Relaxed structures from a DFT study of the reaction GeH4(g) → GeH3* + H* (dissociative adsorption) at neighbouring atoms of two dimers in one row (bare Ge and bare Ge) on clean Ge(001)-2×1

They can include metastable forms and reference structures, such as a clean host or a free molecule. Learned potentials proposed many of the starting structures, and made any amorphous part.

A slab (Ge113H36), relaxed in r2SCAN+rVV10 with the first 64 atoms held:
149
Lattice="16.001 0 0 0 16.001 0 0 0 25" pbc="T T F"
H 2 0.829 6
H 6 0.829 6
H 10.001 0.829 6
H 14.001 0.829 6
H 2 3.171 6
H 6 3.171 6
H 10.001 3.171 6
H 14.001 3.171 6
H 2 4.829 6
H 6 4.829 6
H 10.001 4.829 6
H 14.001 4.829 6
H 2 7.171 6
H 6 7.171 6
H 10.001 7.171 6
H 14.001 7.171 6
H 2 8.83 6
H 6 8.83 6
H 10.001 8.83 6
H 14.001 8.83 6
H 2 11.172 6
H 6 11.172 6
H 10.001 11.172 6
H 14.001 11.172 6
H 2 12.83 6
H 6 12.83 6
H 10.001 12.83 6
H 14.001 12.83 6
H 2 15.172 6
H 6 15.172 6
H 10.001 15.172 6
H 14.001 15.172 6
Ge 2 2 7
Ge 6 2 7
Ge 10.001 2 7
Ge 14.001 2 7
Ge 2 6 7
Ge 6 6 7
Ge 10.001 6 7
Ge 14.001 6 7
Ge 2 10.001 7
Ge 6 10.001 7
Ge 10.001 10.001 7
Ge 14.001 10.001 7
Ge 2 14.001 7
Ge 6 14.001 7
Ge 10.001 14.001 7
Ge 14.001 14.001 7
Ge 0 2 8.414
Ge 4 2 8.414
Ge 8.001 2 8.414
Ge 12.001 2 8.414
Ge 0 6 8.414
Ge 4 6 8.414
Ge 8.001 6 8.414
Ge 12.001 6 8.414
Ge 0 10.001 8.414
Ge 4 10.001 8.414
Ge 8.001 10.001 8.414
Ge 12.001 10.001 8.414
Ge 0 14.001 8.414
Ge 4 14.001 8.414
Ge 8.001 14.001 8.414
Ge 12.001 14.001 8.414
Ge 4.065 0 9.824
Ge 7.988 0 9.825
Ge 12.062 0 9.824
Ge 15.987 0 9.825
Ge 4.014 4 9.826
Ge 7.939 4.001 9.826
Ge 12.014 3.997 9.82
Ge 15.937 4 9.823
Ge 4.063 8 9.823
Ge 7.987 8.001 9.824
Ge 12.062 8 9.821
Ge 15.987 8.001 9.825
Ge 4.015 12 9.826
Ge 7.939 12 9.826
Ge 12.015 12.003 9.82
Ge 15.937 12.001 9.823
Ge 2.033 0.001 11.144
Ge 10.032 0 11.148
Ge 1.967 4.001 11.144
Ge 9.975 3.996 11.142
Ge 2.032 8.002 11.144
Ge 10.033 8 11.141
Ge 1.967 12 11.145
Ge 9.975 12.002 11.142
Ge 6.032 0 11.332
Ge 14.029 0 11.33
Ge 5.971 4.003 11.333
Ge 13.967 3.998 11.325
Ge 6.029 8.001 11.328
Ge 14.028 8.001 11.325
Ge 5.971 11.998 11.334
Ge 13.968 12.004 11.325
Ge 1.998 2 12.535
Ge 9.999 2 12.539
Ge 1.996 6.001 12.534
Ge 9.997 5.995 12.52
Ge 1.996 10 12.537
Ge 9.996 10.004 12.523
Ge 1.998 14.001 12.532
Ge 9.999 14 12.535
Ge 6.001 2.001 12.792
Ge 13.995 2.001 12.789
Ge 6 6.005 12.796
Ge 13.985 5.998 12.782
Ge 6 9.996 12.795
Ge 13.986 10.004 12.781
Ge 6.001 14 12.794
Ge 13.995 14.001 12.791
Ge 3.913 1.871 14.129
Ge 11.911 1.874 14.134
Ge 0.082 2.128 14.126
Ge 8.085 2.132 14.135
Ge 0.071 5.862 14.117
Ge 8.109 5.874 14.098
Ge 3.907 6.129 14.132
Ge 11.902 6.139 14.122
Ge 3.91 9.873 14.135
Ge 11.903 9.865 14.123
Ge 0.069 10.138 14.118
Ge 8.107 10.127 14.101
Ge 0.083 13.872 14.125
Ge 8.087 13.869 14.133
Ge 3.911 14.132 14.128
Ge 11.909 14.13 14.132
Ge 0.982 0 14.914
Ge 8.986 0 14.921
Ge 3.009 3.999 14.916
Ge 11.009 4.008 14.907
Ge 0.944 8 14.895
Ge 3.009 12.004 14.915
Ge 11.009 11.997 14.907
Ge 8.959 8 15.003
Ge 3.373 0.001 15.741
Ge 11.377 0.001 15.744
Ge 0.616 4 15.738
Ge 8.622 4.018 15.73
Ge 3.32 8.001 15.727
Ge 0.616 12 15.738
Ge 8.622 11.984 15.731
Ge 11.409 8.001 15.768
H 6.178 6.723 16.821
H 6.175 9.256 16.842
H 8.307 7.992 16.856
Ge 6.806 7.986 17.375
H 6.913 7.974 18.891

A slab (Ge113H36), relaxed in r2SCAN+rVV10 with the first 64 atoms held:
149
Lattice="16.001 0 0 0 16.001 0 0 0 25" pbc="T T F"
H 2 0.829 6
H 6 0.829 6
H 10.001 0.829 6
H 14.001 0.829 6
H 2 3.171 6
H 6 3.171 6
H 10.001 3.171 6
H 14.001 3.171 6
H 2 4.829 6
H 6 4.829 6
H 10.001 4.829 6
H 14.001 4.829 6
H 2 7.171 6
H 6 7.171 6
H 10.001 7.171 6
H 14.001 7.171 6
H 2 8.83 6
H 6 8.83 6
H 10.001 8.83 6
H 14.001 8.83 6
H 2 11.172 6
H 6 11.172 6
H 10.001 11.172 6
H 14.001 11.172 6
H 2 12.83 6
H 6 12.83 6
H 10.001 12.83 6
H 14.001 12.83 6
H 2 15.172 6
H 6 15.172 6
H 10.001 15.172 6
H 14.001 15.172 6
Ge 2 2 7
Ge 6 2 7
Ge 10.001 2 7
Ge 14.001 2 7
Ge 2 6 7
Ge 6 6 7
Ge 10.001 6 7
Ge 14.001 6 7
Ge 2 10.001 7
Ge 6 10.001 7
Ge 10.001 10.001 7
Ge 14.001 10.001 7
Ge 2 14.001 7
Ge 6 14.001 7
Ge 10.001 14.001 7
Ge 14.001 14.001 7
Ge 0 2 8.414
Ge 4 2 8.414
Ge 8.001 2 8.414
Ge 12.001 2 8.414
Ge 0 6 8.414
Ge 4 6 8.414
Ge 8.001 6 8.414
Ge 12.001 6 8.414
Ge 0 10.001 8.414
Ge 4 10.001 8.414
Ge 8.001 10.001 8.414
Ge 12.001 10.001 8.414
Ge 0 14.001 8.414
Ge 4 14.001 8.414
Ge 8.001 14.001 8.414
Ge 12.001 14.001 8.414
Ge 4.065 0 9.825
Ge 7.988 0.001 9.825
Ge 12.062 0 9.824
Ge 15.987 0 9.826
Ge 4.014 4 9.826
Ge 7.939 4.001 9.826
Ge 12.014 3.997 9.819
Ge 15.936 4 9.823
Ge 4.063 8 9.824
Ge 7.987 8.001 9.823
Ge 12.063 8 9.82
Ge 15.987 8.001 9.825
Ge 4.014 12 9.826
Ge 7.938 12.001 9.826
Ge 12.014 12.004 9.82
Ge 15.937 12.001 9.824
Ge 10.032 0.003 11.148
Ge 1.966 3.998 11.144
Ge 9.975 3.996 11.141
Ge 2.032 8.002 11.144
Ge 10.033 8 11.139
Ge 1.967 12 11.145
Ge 9.974 12.004 11.142
Ge 2.033 15.999 11.145
Ge 6.032 0 11.333
Ge 14.029 -0.001 11.331
Ge 5.97 4.002 11.334
Ge 13.966 3.998 11.325
Ge 6.029 8 11.329
Ge 14.028 8.001 11.326
Ge 5.97 11.998 11.334
Ge 13.968 12.003 11.326
Ge 1.995 1.998 12.536
Ge 9.999 2.002 12.541
Ge 1.994 6.001 12.532
Ge 9.997 5.994 12.517
Ge 1.996 10.001 12.538
Ge 9.996 10.005 12.519
Ge 1.998 13.999 12.535
Ge 9.996 14.003 12.535
Ge 6 2.001 12.794
Ge 13.994 2 12.789
Ge 6 6.004 12.797
Ge 13.983 5.997 12.782
Ge 6 9.996 12.795
Ge 13.986 10.004 12.782
Ge 6 14 12.795
Ge 13.995 14 12.792
Ge 3.911 1.868 14.13
Ge 11.911 1.874 14.136
Ge 0.078 2.124 14.127
Ge 8.085 2.134 14.137
Ge 0.069 5.861 14.115
Ge 8.111 5.874 14.096
Ge 3.906 6.128 14.131
Ge 11.9 6.14 14.12
Ge 3.91 9.871 14.135
Ge 11.902 9.864 14.12
Ge 0.07 10.137 14.12
Ge 8.109 10.125 14.096
Ge 0.083 13.868 14.128
Ge 8.085 13.869 14.135
Ge 3.911 14.131 14.13
Ge 11.908 14.131 14.131
Ge 8.986 0.001 14.923
Ge 3.006 3.996 14.913
Ge 11.007 4.008 14.909
Ge 0.944 7.998 14.894
Ge 3.01 12.001 14.919
Ge 11.007 11.997 14.904
Ge 0.98 15.998 14.916
Ge 8.956 8 15.007
Ge 3.372 -0.001 15.744
Ge 11.379 0.001 15.746
Ge 0.613 3.999 15.736
Ge 8.62 4.021 15.733
Ge 3.319 7.998 15.728
Ge 0.617 11.997 15.743
Ge 8.622 11.981 15.728
Ge 11.409 8.003 15.766
H 6.159 6.728 16.774
H 8.293 7.992 16.842
H 6.162 9.261 16.818
Ge 6.784 7.984 17.346
H 6.886 7.958 18.862

A slab (Ge113H38), relaxed in r2SCAN+rVV10 with the first 64 atoms held:
151
Lattice="16.001 0 0 0 16.001 0 0 0 25" pbc="T T F"
H 2 0.829 6
H 6 0.829 6
H 10.001 0.829 6
H 14.001 0.829 6
H 2 3.171 6
H 6 3.171 6
H 10.001 3.171 6
H 14.001 3.171 6
H 2 4.829 6
H 6 4.829 6
H 10.001 4.829 6
H 14.001 4.829 6
H 2 7.171 6
H 6 7.171 6
H 10.001 7.171 6
H 14.001 7.171 6
H 2 8.83 6
H 6 8.83 6
H 10.001 8.83 6
H 14.001 8.83 6
H 2 11.172 6
H 6 11.172 6
H 10.001 11.172 6
H 14.001 11.172 6
H 2 12.83 6
H 6 12.83 6
H 10.001 12.83 6
H 14.001 12.83 6
H 2 15.172 6
H 6 15.172 6
H 10.001 15.172 6
H 14.001 15.172 6
Ge 2 2 7
Ge 6 2 7
Ge 10.001 2 7
Ge 14.001 2 7
Ge 2 6 7
Ge 6 6 7
Ge 10.001 6 7
Ge 14.001 6 7
Ge 2 10.001 7
Ge 6 10.001 7
Ge 10.001 10.001 7
Ge 14.001 10.001 7
Ge 2 14.001 7
Ge 6 14.001 7
Ge 10.001 14.001 7
Ge 14.001 14.001 7
Ge 0 2 8.414
Ge 4 2 8.414
Ge 8.001 2 8.414
Ge 12.001 2 8.414
Ge 0 6 8.414
Ge 4 6 8.414
Ge 8.001 6 8.414
Ge 12.001 6 8.414
Ge 0 10.001 8.414
Ge 4 10.001 8.414
Ge 8.001 10.001 8.414
Ge 12.001 10.001 8.414
Ge 0 14.001 8.414
Ge 4 14.001 8.414
Ge 8.001 14.001 8.414
Ge 12.001 14.001 8.414
Ge 4.058 0.001 9.821
Ge 7.988 0.004 9.822
Ge 12.06 0.002 9.824
Ge 15.981 0 9.829
Ge 4.019 4 9.828
Ge 7.942 3.999 9.825
Ge 12.014 3.997 9.823
Ge 15.941 3.999 9.822
Ge 4.06 7.999 9.823
Ge 7.981 7.999 9.819
Ge 12.049 8 9.822
Ge 15.984 8.001 9.827
Ge 4.015 12 9.826
Ge 7.953 12.001 9.822
Ge 12.021 12.002 9.82
Ge 15.94 12.002 9.824
Ge 2.03 0 11.144
Ge 10.027 0.004 11.146
Ge 1.97 4.001 11.144
Ge 9.975 4.004 11.148
Ge 2.03 8 11.146
Ge 10.017 8.003 11.142
Ge 1.969 11.999 11.147
Ge 9.985 11.999 11.143
Ge 6.027 0.008 11.32
Ge 5.978 4.007 11.336
Ge 13.973 3.994 11.324
Ge 6.027 7.993 11.327
Ge 14.017 8.006 11.325
Ge 5.982 11.995 11.319
Ge 13.974 12.007 11.331
Ge 14.023 15.993 11.338
Ge 2 2 12.533
Ge 10.003 2.004 12.545
Ge 1.999 5.999 12.536
Ge 9.963 5.999 12.514
Ge 1.999 9.999 12.539
Ge 10.003 10 12.506
Ge 2 14.001 12.534
Ge 10.041 14.008 12.51
Ge 5.998 2.001 12.791
Ge 14.003 1.999 12.793
Ge 6.017 6 12.807
Ge 14.013 5.999 12.775
Ge 5.998 10 12.781
Ge 14.001 10.002 12.789
Ge 5.984 14.003 12.766
Ge 13.982 13.999 12.811
Ge 3.912 1.874 14.129
Ge 11.923 1.85 14.148
Ge 0.089 2.126 14.13
Ge 8.08 2.143 14.142
Ge 0.088 5.869 14.133
Ge 8.122 5.909 14.122
Ge 11.9 6.021 14.069
Ge 3.918 6.133 14.126
Ge 3.918 9.869 14.129
Ge 8.118 9.999 14.056
Ge 11.879 10.003 14.07
Ge 0.085 10.129 14.135
Ge 0.084 13.868 14.128
Ge 8.096 13.971 14.052
Ge 3.913 14.132 14.129
Ge 11.875 14.091 14.125
Ge 9.034 0.043 14.935
Ge 10.957 3.945 14.938
Ge 3.014 4.006 14.915
Ge 0.989 8 14.922
Ge 3.023 12 14.919
Ge 0.987 15.996 14.914
Ge 8.707 7.978 15.311
Ge 11.202 8.007 15.332
Ge 8.769 11.991 15.34
Ge 11.27 12.026 15.312
Ge 3.379 0.002 15.744
Ge 0.622 3.996 15.744
Ge 8.575 4.026 15.74
Ge 3.385 7.999 15.745
Ge 0.631 12.003 15.744
Ge 11.416 15.97 15.744
H 8.205 8.017 16.765
H 11.763 7.984 16.765
H 11.772 11.991 16.768
H 6.269 12.014 17.427
Ge 7.791 12.073 17.548
H 8.179 13.381 18.234
H 8.265 10.9 18.401

A slab (Ge113H36), relaxed in r2SCAN+rVV10 with the first 64 atoms held:
149
Lattice="16.001 0 0 0 16.001 0 0 0 25" pbc="T T F"
H 2 0.829 6
H 6 0.829 6
H 10.001 0.829 6
H 14.001 0.829 6
H 2 3.171 6
H 6 3.171 6
H 10.001 3.171 6
H 14.001 3.171 6
H 2 4.829 6
H 6 4.829 6
H 10.001 4.829 6
H 14.001 4.829 6
H 2 7.171 6
H 6 7.171 6
H 10.001 7.171 6
H 14.001 7.171 6
H 2 8.83 6
H 6 8.83 6
H 10.001 8.83 6
H 14.001 8.83 6
H 2 11.172 6
H 6 11.172 6
H 10.001 11.172 6
H 14.001 11.172 6
H 2 12.83 6
H 6 12.83 6
H 10.001 12.83 6
H 14.001 12.83 6
H 2 15.172 6
H 6 15.172 6
H 10.001 15.172 6
H 14.001 15.172 6
Ge 2 2 7
Ge 6 2 7
Ge 10.001 2 7
Ge 14.001 2 7
Ge 2 6 7
Ge 6 6 7
Ge 10.001 6 7
Ge 14.001 6 7
Ge 2 10.001 7
Ge 6 10.001 7
Ge 10.001 10.001 7
Ge 14.001 10.001 7
Ge 2 14.001 7
Ge 6 14.001 7
Ge 10.001 14.001 7
Ge 14.001 14.001 7
Ge 0 2 8.414
Ge 4 2 8.414
Ge 8.001 2 8.414
Ge 12.001 2 8.414
Ge 0 6 8.414
Ge 4 6 8.414
Ge 8.001 6 8.414
Ge 12.001 6 8.414
Ge 0 10.001 8.414
Ge 4 10.001 8.414
Ge 8.001 10.001 8.414
Ge 12.001 10.001 8.414
Ge 0 14.001 8.414
Ge 4 14.001 8.414
Ge 8.001 14.001 8.414
Ge 12.001 14.001 8.414
Ge 4.056 0.002 9.817
Ge 7.982 -0.001 9.82
Ge 12.064 0 9.82
Ge 15.988 0.002 9.821
Ge 4.016 4.002 9.829
Ge 7.942 4 9.829
Ge 12.009 3.996 9.827
Ge 15.934 4.001 9.825
Ge 4.065 7.999 9.822
Ge 7.992 8.004 9.832
Ge 12.06 8.001 9.825
Ge 15.99 7.999 9.825
Ge 4.014 11.999 9.824
Ge 7.943 12 9.821
Ge 12.021 12.001 9.819
Ge 15.939 12 9.822
Ge 2.029 0.002 11.143
Ge 10.03 0.008 11.136
Ge 1.965 4.003 11.144
Ge 2.035 7.998 11.143
Ge 1.968 11.998 11.144
Ge 9.981 11.979 11.137
Ge 9.971 4.009 11.157
Ge 10.039 7.988 11.161
Ge 6.02 0.015 11.316
Ge 14.032 0.01 11.324
Ge 5.975 4.016 11.337
Ge 13.965 4.006 11.33
Ge 6.027 7.988 11.33
Ge 14.031 7.99 11.323
Ge 5.976 11.99 11.324
Ge 13.971 11.995 11.328
Ge 1.997 2.001 12.533
Ge 10.004 1.993 12.541
Ge 1.996 6.001 12.538
Ge 1.996 9.999 12.534
Ge 9.974 10.006 12.54
Ge 1.997 14.001 12.528
Ge 10.004 13.992 12.494
Ge 9.969 5.992 12.553
Ge 5.992 2.007 12.787
Ge 13.995 2.005 12.79
Ge 6.026 6.005 12.82
Ge 13.974 6 12.799
Ge 5.988 9.991 12.785
Ge 13.995 9.989 12.782
Ge 5.961 14.008 12.755
Ge 14.011 14.008 12.774
Ge 8.063 14 14.046
Ge 3.908 1.88 14.127
Ge 11.912 1.891 14.138
Ge 0.081 2.133 14.127
Ge 8.072 2.172 14.132
Ge 0.071 5.869 14.123
Ge 8.123 5.951 14.146
Ge 3.918 6.135 14.127
Ge 11.888 6.152 14.14
Ge 11.911 9.797 14.12
Ge 3.909 9.864 14.131
Ge 8.085 9.934 14.092
Ge 0.079 10.122 14.122
Ge 0.087 13.874 14.123
Ge 3.902 14.133 14.13
Ge 11.916 14.162 14.09
Ge 0.982 0.005 14.911
Ge 9.005 0.071 14.931
Ge 3.01 4.011 14.913
Ge 10.99 4.022 14.905
Ge 0.976 7.993 14.915
Ge 3.009 11.995 14.909
Ge 11.195 11.981 14.879
Ge 8.726 11.987 15.283
Ge 8.808 7.971 15.378
Ge 3.374 0.008 15.741
Ge 11.398 0.003 15.742
Ge 0.618 4.003 15.739
Ge 8.612 4.042 15.722
Ge 3.367 7.996 15.745
Ge 0.616 11.997 15.733
Ge 11.355 7.99 15.795
H 8.087 8.01 16.744
Ge 8.171 12.133 17.632
H 6.652 12.126 17.787
H 8.72 13.441 18.195
H 8.764 10.957 18.399

A slab (Ge113H36), relaxed in r2SCAN+rVV10 with the first 64 atoms held:
149
Lattice="16.001 0 0 0 16.001 0 0 0 25" pbc="T T F"
H 2 0.829 6
H 6 0.829 6
H 10.001 0.829 6
H 14.001 0.829 6
H 2 3.171 6
H 6 3.171 6
H 10.001 3.171 6
H 14.001 3.171 6
H 2 4.829 6
H 6 4.829 6
H 10.001 4.829 6
H 14.001 4.829 6
H 2 7.171 6
H 6 7.171 6
H 10.001 7.171 6
H 14.001 7.171 6
H 2 8.83 6
H 6 8.83 6
H 10.001 8.83 6
H 14.001 8.83 6
H 2 11.172 6
H 6 11.172 6
H 10.001 11.172 6
H 14.001 11.172 6
H 2 12.83 6
H 6 12.83 6
H 10.001 12.83 6
H 14.001 12.83 6
H 2 15.172 6
H 6 15.172 6
H 10.001 15.172 6
H 14.001 15.172 6
Ge 2 2 7
Ge 6 2 7
Ge 10.001 2 7
Ge 14.001 2 7
Ge 2 6 7
Ge 6 6 7
Ge 10.001 6 7
Ge 14.001 6 7
Ge 2 10.001 7
Ge 6 10.001 7
Ge 10.001 10.001 7
Ge 14.001 10.001 7
Ge 2 14.001 7
Ge 6 14.001 7
Ge 10.001 14.001 7
Ge 14.001 14.001 7
Ge 0 2 8.414
Ge 4 2 8.414
Ge 8.001 2 8.414
Ge 12.001 2 8.414
Ge 0 6 8.414
Ge 4 6 8.414
Ge 8.001 6 8.414
Ge 12.001 6 8.414
Ge 0 10.001 8.414
Ge 4 10.001 8.414
Ge 8.001 10.001 8.414
Ge 12.001 10.001 8.414
Ge 0 14.001 8.414
Ge 4 14.001 8.414
Ge 8.001 14.001 8.414
Ge 12.001 14.001 8.414
Ge 4.055 0.003 9.817
Ge 7.982 0 9.821
Ge 12.062 0 9.821
Ge 15.986 0.002 9.822
Ge 4.016 4.002 9.829
Ge 7.942 4 9.829
Ge 12.009 3.996 9.827
Ge 15.934 4.001 9.825
Ge 4.065 7.999 9.822
Ge 7.992 8.003 9.831
Ge 12.059 8.001 9.825
Ge 15.989 8 9.824
Ge 4.013 11.999 9.824
Ge 7.944 12 9.822
Ge 12.022 12.002 9.819
Ge 15.939 12 9.823
Ge 2.028 0.003 11.143
Ge 10.027 0.007 11.137
Ge 1.965 4.002 11.144
Ge 2.035 7.999 11.143
Ge 1.969 12 11.146
Ge 9.983 11.982 11.136
Ge 9.972 4.003 11.158
Ge 10.038 7.986 11.161
Ge 6.019 0.015 11.316
Ge 14.03 0.009 11.325
Ge 5.974 4.014 11.337
Ge 13.965 4.005 11.33
Ge 6.026 7.988 11.328
Ge 14.03 7.991 11.322
Ge 5.975 11.991 11.324
Ge 13.972 11.996 11.329
Ge 1.995 2.001 12.534
Ge 10.002 1.989 12.543
Ge 1.997 6.001 12.538
Ge 1.996 10 12.535
Ge 9.976 10.007 12.535
Ge 1.995 14.003 12.529
Ge 10.004 13.993 12.495
Ge 9.969 5.988 12.551
Ge 5.991 2.006 12.788
Ge 13.993 2.005 12.792
Ge 6.024 6.004 12.818
Ge 13.976 6.001 12.798
Ge 5.986 9.991 12.782
Ge 13.996 9.989 12.782
Ge 5.96 14.009 12.756
Ge 14.009 14.008 12.776
Ge 8.063 14.001 14.044
Ge 3.906 1.878 14.127
Ge 11.907 1.89 14.138
Ge 0.08 2.133 14.128
Ge 8.071 2.17 14.134
Ge 0.073 5.869 14.124
Ge 8.122 5.947 14.145
Ge 3.918 6.135 14.128
Ge 11.887 6.151 14.137
Ge 11.909 9.799 14.117
Ge 3.909 9.865 14.131
Ge 8.085 9.935 14.083
Ge 0.079 10.123 14.123
Ge 0.086 13.875 14.125
Ge 3.9 14.135 14.132
Ge 11.913 14.162 14.094
Ge 0.981 0.005 14.915
Ge 9.001 0.07 14.939
Ge 3.01 4.011 14.915
Ge 10.986 4.023 14.904
Ge 0.978 7.994 14.914
Ge 3.009 11.997 14.909
Ge 11.192 11.98 14.883
Ge 8.723 11.986 15.279
Ge 8.802 7.972 15.37
Ge 3.374 0.008 15.744
Ge 11.399 0.005 15.748
Ge 0.619 4.003 15.74
Ge 8.609 4.042 15.724
Ge 3.368 7.997 15.746
Ge 0.617 11.998 15.734
Ge 11.348 7.99 15.786
H 8.082 8.013 16.737
Ge 8.103 12.136 17.611
H 6.578 12.155 17.694
H 8.648 13.436 18.197
H 8.64 10.951 18.404
